Relaxed surfaces of Pt5Cd4In8 (Amm2)

Miller indices refer to the conventional cell with roughly a = 4.5 Å, b = 27.0 Å, c = 6.3 Å. A slab's termination, or an adsorbate's site, needn't be the most stable one. Unless it was free, the lattice is the bulk crystal's, which may come from another functional.

A (010) slab (4 Cd, 8 In and 5 Pt atoms), relaxed in r2SCAN:
17
Lattice="4.4856 0 0 0 6.3415 0 0 0 27.8655" pbc="T T F"
Cd 0 1.259 8.353
In 2.243 2.996 9.31
Cd 2.243 6.089 9.311
Pt 0 4.51 9.407
In 0 6.134 11.618
Pt 2.243 1.407 11.681
In 0 2.987 11.664
In 2.243 2.979 13.933
Pt 0 4.573 13.933
In 2.243 6.169 13.933
Pt 2.243 1.407 16.184
In 0 2.987 16.202
In 0 6.134 16.247
Pt 0 4.51 18.458
In 2.243 2.996 18.555
Cd 2.243 6.089 18.554
Cd 0 1.259 19.512

A (051) slab (12 Cd, 24 In and 15 Pt atoms), relaxed in r2SCAN with the first 19 atoms held:
51
Lattice="4.4856 0 0 0 20.8564 0 0 0 26.3441" pbc="T T F"
Cd 0 13.188 10.913
In 2.243 16.989 11.31
In 0 0.016 11.703
In 2.243 3.973 11.994
In 0 7.89 12.251
Pt 0 18.187 12.329
In 2.243 11.718 12.596
Pt 2.243 1.307 12.679
Pt 0 5.19 13.035
Cd 0 15.555 13.024
Pt 2.243 9.056 13.375
Cd 2.243 19.445 13.442
Pt 0 12.911 13.621
In 0 2.503 13.729
In 2.243 6.392 14.061
In 0 10.279 14.393
Cd 2.243 14.207 14.691
Cd 0 18.008 15.034
In 2.243 0.953 15.431
In 2.243 12.641 7.071
In 0 16.024 7.661
In 2.243 19.968 7.813
In 0 2.99 8.218
Pt 0 13.38 8.228
In 2.243 6.914 8.642
Pt 2.243 17.334 8.583
Pt 0 0.321 8.89
Cd 0 10.74 8.855
Pt 2.243 4.199 9.254
Cd 2.243 14.637 9.479
Pt 0 8.12 9.556
In 0 18.535 9.602
In 2.243 1.512 9.946
In 0 5.441 10.263
Cd 2.243 9.458 10.556
In 0 4.882 15.824
In 2.243 8.869 16.116
Pt 0 2.156 16.447
In 0 12.737 16.364
In 2.243 16.495 16.665
Pt 2.243 6.215 16.775
Pt 0 10.073 17.163
Cd 0 20.375 17.185
Cd 2.243 3.524 17.42
Pt 2.243 13.874 17.516
Pt 0 17.715 17.699
In 0 7.388 17.803
In 2.243 11.259 18.226
In 0 15.108 18.489
Cd 2.243 18.849 18.708
Cd 0 2.034 19.149

A (071) slab (16 Cd, 32 In and 20 Pt atoms), relaxed in r2SCAN with the first 28 atoms held:
68
Lattice="4.4856 0 0 0 26.0053 0 0 0 27.3955" pbc="T T F"
In 2.243 23.286 11.313
Pt 0 6.364 11.503
In 0 19.333 11.652
Pt 2.243 2.518 11.871
In 2.243 15.436 11.88
Cd 0 11.62 12.09
Pt 0 24.653 12.148
Cd 2.243 7.812 12.355
Pt 2.243 20.762 12.412
In 0 3.887 12.682
Pt 0 16.78 12.697
In 2.243 26.001 12.971
In 0 22.11 13.259
Cd 2.243 18.199 13.596
Cd 0 14.292 13.799
In 2.243 10.436 13.985
In 0 6.601 14.251
In 2.243 2.693 14.618
Pt 0 11.776 14.808
In 0 24.745 14.957
Pt 2.243 7.93 15.176
In 2.243 20.848 15.185
Cd 0 17.032 15.395
Pt 0 4.06 15.452
Pt 2.243 0.17 15.717
Cd 2.243 13.225 15.659
In 0 9.299 15.987
Pt 0 22.193 16.001
In 2.243 25.591 7.496
Cd 0 3.544 7.591
In 0 21.686 7.751
In 2.243 17.793 7.945
Pt 0 0.898 8.278
In 2.243 10.444 8.383
In 0 13.891 8.416
Pt 2.243 23.037 8.575
Cd 0 6.073 8.789
Pt 0 19.162 8.829
Cd 2.243 2.331 9.087
Pt 2.243 15.326 9.127
Pt 0 11.38 9.408
In 0 24.412 9.384
In 2.243 20.503 9.68
In 0 16.67 9.95
Cd 0 8.871 10.426
Cd 2.243 12.814 10.447
In 2.243 5.016 10.732
In 0 1.165 11.003
In 2.243 5.423 16.258
In 0 1.503 16.476
Cd 2.243 23.503 16.862
In 2.243 15.819 17.238
Cd 0 19.761 17.184
In 0 12.047 17.546
In 2.243 8.178 17.917
Pt 0 17.191 18.073
In 0 4.165 18.262
Pt 2.243 13.365 18.492
Cd 0 24.188 18.503
In 2.243 0.129 18.562
Pt 0 9.54 18.757
Cd 2.243 18.419 18.932
Pt 2.243 5.63 18.966
Pt 0 1.516 19.135
In 0 14.736 19.261
In 2.243 10.885 19.594
Cd 2.243 2.954 19.814
In 0 6.985 19.777

A (111) slab (12 Cd, 24 In and 15 Pt atoms), relaxed in r2SCAN with the first 19 atoms held:
51
Lattice="7.7676 0 0 -2.5886 13.6748 0 0 0 24.9379" pbc="T T F"
Cd 2.545 7.177 10.49
Cd -1.29 9.362 10.819
In 2.586 11.667 11.125
In 1.291 0.246 11.43
In 5.175 2.499 11.734
Pt 3.811 9.275 11.676
Pt -0.008 11.566 12.032
Cd 1.298 4.803 12.051
Pt 6.474 0.123 12.341
Cd 5.134 6.997 12.313
Pt 2.58 2.356 12.635
In 1.231 9.147 12.59
Pt 6.399 4.659 12.9
In 5.145 11.35 12.909
In 3.871 0.001 13.238
In -0.034 2.331 13.538
In 3.82 4.54 13.815
Cd -0.045 6.686 14.119
Cd 3.887 8.871 14.448
In 5.201 12.142 7.538
Cd 1.384 9.737 7.576
In 3.914 0.727 7.847
In 0.001 2.987 8.134
Pt -1.253 9.842 8.155
Pt 2.639 12.032 8.438
Cd 3.858 5.24 8.624
Cd -0.128 7.38 8.577
Pt 1.319 0.619 8.703
In 3.968 9.553 8.94
Pt 5.194 2.849 9.033
Pt 1.21 5.117 9.314
In 0.009 11.926 9.304
In 6.489 0.498 9.595
In 2.551 2.79 9.907
In 6.429 5.066 10.185
In -0.016 11.184 14.744
In 3.884 13.42 15.069
In 2.582 1.987 15.344
Pt 1.217 8.807 15.276
Cd 6.521 4.264 15.671
Pt 5.171 11.079 15.651
Pt 1.289 13.306 15.949
Cd 2.375 6.488 15.984
Pt -0.007 1.844 16.26
In -1.243 8.862 16.4
In 2.571 10.88 16.43
Pt 3.815 4.185 16.478
In -1.294 13.173 16.856
Cd 5.184 6.46 17.041
In 5.152 1.856 17.051
In 1.337 3.86 17.488
